Relaxed structures: Imm2 Cu2GeTe3(010) on I4/mmm Ba3In2O6(001)

4 cells of Cu2GeTe3(010) on 6 of Ba3In2O6(001), with [001] along [1-10]; the film is strained by +3.9% and +0.7% in the plane and −1.4% along its normal. The learned potential PET-MAD placed the film on the substrate, for up to three pairs of terminations. DFT then relaxed up to 6 Å on each side of the interface, with the rest of the substrate held and the rest of the film rigid, and the same atoms of each slab alone.

The interface (54 Ba, 16 Cu, 8 Ge, 36 In, 108 O and 24 Te atoms), relaxed in r2SCAN+rVV10:
246
Lattice="4.1927 4.1927 0 -12.5782 12.5782 0 0 0 57.6" pbc="T T F"
O -2.101 2.101 7.215
O 2.092 2.101 7.215
O -6.293 6.294 7.215
O -2.101 6.294 7.215
O -10.486 10.487 7.215
O -6.293 10.487 7.215
Ba 0.002 4.19 7.536
Ba -4.191 8.383 7.536
Ba 0.002 8.383 7.536
Ba -8.384 12.575 7.536
Ba -4.191 12.575 7.536
Ba -8.384 16.768 7.536
In -2.096 2.098 9.274
In 2.096 2.098 9.274
In -6.289 6.29 9.274
In -2.096 6.29 9.274
In -10.482 10.483 9.274
In -6.289 10.483 9.274
O -0.001 2.096 9.672
O -2.097 4.193 9.675
O 2.096 4.193 9.675
O -4.194 6.288 9.672
O -0.001 6.288 9.672
O -6.29 8.386 9.675
O -2.097 8.386 9.675
O -8.386 10.481 9.672
O -4.194 10.481 9.672
O -10.482 12.579 9.675
O -6.29 12.579 9.675
O -8.386 14.674 9.672
Ba -0.001 4.191 11.483
Ba 4.192 4.192 11.483
Ba -4.194 8.384 11.483
Ba -0.001 8.384 11.483
Ba -8.387 12.577 11.483
Ba -4.194 12.577 11.483
O 0 2.096 13.296
O -2.096 4.193 13.296
O 2.096 4.193 13.296
O -4.193 6.289 13.296
O 0 6.289 13.296
O -6.289 8.386 13.296
O -2.096 8.386 13.296
O -8.386 10.482 13.296
O -4.193 10.482 13.296
O -10.482 12.578 13.296
O -6.289 12.578 13.296
O -8.386 14.675 13.296
In -2.096 2.096 13.691
In 2.096 2.096 13.691
In -6.289 6.289 13.691
In -2.096 6.289 13.691
In -10.482 10.482 13.691
In -6.289 10.482 13.691
Ba 0 0 15.435
Ba -4.193 4.193 15.435
Ba 0 4.193 15.435
Ba -8.386 8.386 15.435
Ba -4.193 8.386 15.435
Ba -8.386 12.578 15.435
O -2.096 2.096 15.773
O 2.096 2.096 15.773
O -6.289 6.289 15.773
O -2.096 6.289 15.773
O -10.482 10.482 15.773
O -6.289 10.482 15.773
O 0 0 17.981
O -4.193 4.193 17.981
O 0 4.193 17.981
O -8.385 8.386 17.981
O -4.193 8.386 17.981
O -8.385 12.578 17.981
Ba -2.096 2.096 18.319
Ba 2.096 2.096 18.319
Ba -6.289 6.289 18.319
Ba -2.096 6.289 18.319
Ba -10.482 10.482 18.319
Ba -6.289 10.482 18.319
In 0 0 20.063
In -4.193 4.193 20.063
In 0 4.193 20.063
In -8.385 8.385 20.063
In -4.193 8.385 20.063
In -8.386 12.578 20.063
O 0 2.096 20.457
O -2.096 4.193 20.457
O 2.096 4.193 20.457
O -4.193 6.289 20.457
O 0 6.289 20.457
O -6.289 8.386 20.457
O -2.096 8.386 20.457
O -8.386 10.482 20.457
O -4.193 10.482 20.457
O -10.482 12.578 20.457
O -6.289 12.578 20.457
O -8.386 14.675 20.457
Ba -2.096 2.096 22.263
Ba 2.096 2.096 22.263
Ba -6.289 6.289 22.263
Ba -2.096 6.289 22.263
Ba -10.482 10.482 22.263
Ba -6.289 10.482 22.263
O 0 2.096 24.069
O -2.096 4.193 24.069
O 2.096 4.193 24.069
O -4.193 6.289 24.069
O 0 6.289 24.069
O -6.289 8.386 24.069
O -2.096 8.386 24.069
O -8.386 10.482 24.069
O -4.193 10.482 24.069
O -10.482 12.578 24.069
O -6.289 12.578 24.069
O -8.386 14.675 24.069
In 0 0 24.463
In -4.193 4.193 24.463
In 0 4.193 24.463
In -8.385 8.386 24.463
In -4.193 8.386 24.463
In -8.385 12.578 24.463
Ba -2.096 2.096 26.207
Ba 2.096 2.096 26.207
Ba -6.289 6.289 26.207
Ba -2.096 6.289 26.207
Ba -10.482 10.482 26.207
Ba -6.289 10.482 26.207
O 0 0 26.545
O -4.193 4.193 26.545
O 0 4.193 26.545
O -8.385 8.385 26.545
O -4.193 8.385 26.545
O -8.386 12.578 26.545
O -2.096 2.096 28.753
O 2.096 2.096 28.753
O -6.289 6.289 28.753
O -2.096 6.289 28.753
O -10.482 10.482 28.753
O -6.289 10.482 28.753
Ba 0 0 29.091
Ba -4.193 4.193 29.091
Ba 0 4.193 29.091
Ba -8.386 8.386 29.091
Ba -4.193 8.386 29.091
Ba -8.386 12.578 29.091
In -2.096 2.096 30.835
In 2.096 2.096 30.835
In -6.289 6.289 30.835
In -2.096 6.289 30.835
In -10.482 10.482 30.835
In -6.289 10.482 30.835
O 0 2.096 31.229
O -2.096 4.193 31.229
O 2.096 4.193 31.229
O -4.193 6.289 31.229
O 0 6.289 31.229
O -6.289 8.386 31.229
O -2.096 8.386 31.229
O -8.386 10.482 31.229
O -4.193 10.482 31.229
O -10.482 12.578 31.229
O -6.289 12.578 31.229
O -8.386 14.675 31.229
Ba 0.012 4.19 33.041
Ba -8.381 8.393 33.017
Ba -4.204 8.374 33.001
Ba -0.001 8.368 33.027
Ba -8.384 12.606 33.022
Ba 0.016 0.034 33.085
O -4.204 10.473 34.694
O -2.082 4.174 34.827
O 2.103 4.217 34.836
O -0.029 6.271 34.752
O -2.129 8.368 34.769
O -8.361 10.512 34.817
O -6.285 12.592 34.767
O -8.354 14.729 34.792
O -4.22 6.268 34.861
O -6.293 8.38 34.887
O -10.436 12.647 35.011
O 0.052 2.109 35.197
In -2.128 6.282 35.157
In -10.436 10.497 35.208
In -6.266 10.481 35.167
In -2.126 10.466 35.191
In -2.094 2.101 35.322
In 2.171 2.17 35.372
Ba -4.172 8.424 36.915
Ba -8.181 12.583 36.909
Ba -0.066 4.395 36.957
Ba -0.111 8.324 36.989
Ba -4.19 12.474 37.029
O -2.031 6.397 37.238
O -2.373 10.361 37.221
O -6.133 10.631 37.228
Ba -12.321 12.475 37.177
O -6.412 14.56 37.241
O 1.615 6.344 37.3
O -10.038 14.815 37.471
Cu -10.181 14.775 39.407
Te -3.072 6.037 39.706
Te -6.297 9.189 39.852
Te -0.026 2.821 40.017
Te -9.455 12.364 40.092
Cu -3.977 8.304 40.422
Cu -0.846 5.155 40.478
Cu -7.162 11.449 40.482
Te -9.142 15.777 41.686
Ge -4.084 5.12 41.958
Te 0.493 6.589 42.007
Ge -7.233 8.139 42.036
Te -2.6 9.652 42.018
Te -5.736 12.81 41.997
Ge -1.067 1.729 42.108
Ge -10.597 11.262 42.122
Cu -0.6 5.423 44.044
Cu -6.892 11.715 44.04
Cu -10.027 14.871 43.975
Cu -3.736 8.56 44.059
Te 0.035 2.908 44.178
Te -3.097 6.07 44.181
Te -6.225 9.215 44.187
Te -9.408 12.355 44.191
Te 0.559 6.584 46.023
Te -2.585 9.729 46.023
Te -5.73 12.873 46.023
Te -8.874 16.018 46.023
Cu -1.129 1.75 46.126
Cu -4.274 4.895 46.126
Cu -7.418 8.039 46.126
Cu -10.563 11.184 46.126
Te -0.024 2.847 48.178
Ge -0.482 5.534 48.182
Te -3.169 5.991 48.178
Ge -3.626 8.678 48.182
Te -6.313 9.136 48.178
Ge -6.771 11.823 48.182
Te -9.458 12.28 48.178
Ge -9.915 14.967 48.182
Cu 2.757 5.626 49.701
Cu -0.388 8.77 49.701
Cu -3.532 11.915 49.701
Cu -6.677 15.059 49.701
Te 0.471 6.487 50.372
Te -2.674 9.632 50.372
Te -5.818 12.777 50.372
Te -8.963 15.921 50.372

The strained slab of Imm2 Cu2GeTe3(010) alone (16 Cu, 8 Ge and 24 Te atoms), relaxed in r2SCAN+rVV10:
48
Lattice="4.1927 4.1927 0 -12.5782 12.5782 0 0 0 24" pbc="T T F"
Te -0.028 2.861 6.748
Te -3.172 6.006 6.748
Te -6.316 9.151 6.748
Te -9.461 12.295 6.748
Cu -0.897 5.136 7.379
Cu -4.042 8.281 7.379
Cu -7.186 11.426 7.38
Cu -10.331 14.57 7.379
Ge -1.006 1.884 8.92
Ge -4.151 5.028 8.92
Te 0.497 6.532 8.912
Ge -7.295 8.173 8.92
Te -2.648 9.676 8.912
Ge -10.44 11.318 8.92
Te -5.792 12.821 8.912
Te -8.937 15.966 8.912
Cu -0.594 5.445 10.977
Cu -3.738 8.589 10.977
Cu -6.883 11.734 10.977
Cu -10.027 14.878 10.977
Te 0.049 2.943 11.081
Te -3.096 6.087 11.081
Te -6.24 9.232 11.081
Te -9.385 12.377 11.081
Te 0.569 6.612 12.948
Te -2.576 9.757 12.948
Te -5.72 12.902 12.948
Te -8.865 16.046 12.948
Cu -1.12 1.778 13.051
Cu -4.264 4.923 13.051
Cu -7.409 8.068 13.051
Cu -10.553 11.212 13.051
Te -0.015 2.875 15.102
Ge -0.472 5.562 15.106
Te -3.159 6.02 15.102
Ge -3.616 8.707 15.106
Te -6.304 9.164 15.102
Ge -6.761 11.851 15.106
Te -9.448 12.309 15.102
Ge -9.905 14.996 15.106
Cu -1.427 1.462 16.625
Cu -4.571 4.606 16.625
Cu -7.716 7.751 16.625
Cu -10.86 10.895 16.625
Te 0.481 6.516 17.296
Te -2.664 9.66 17.296
Te -5.808 12.805 17.296
Te -8.953 15.95 17.296
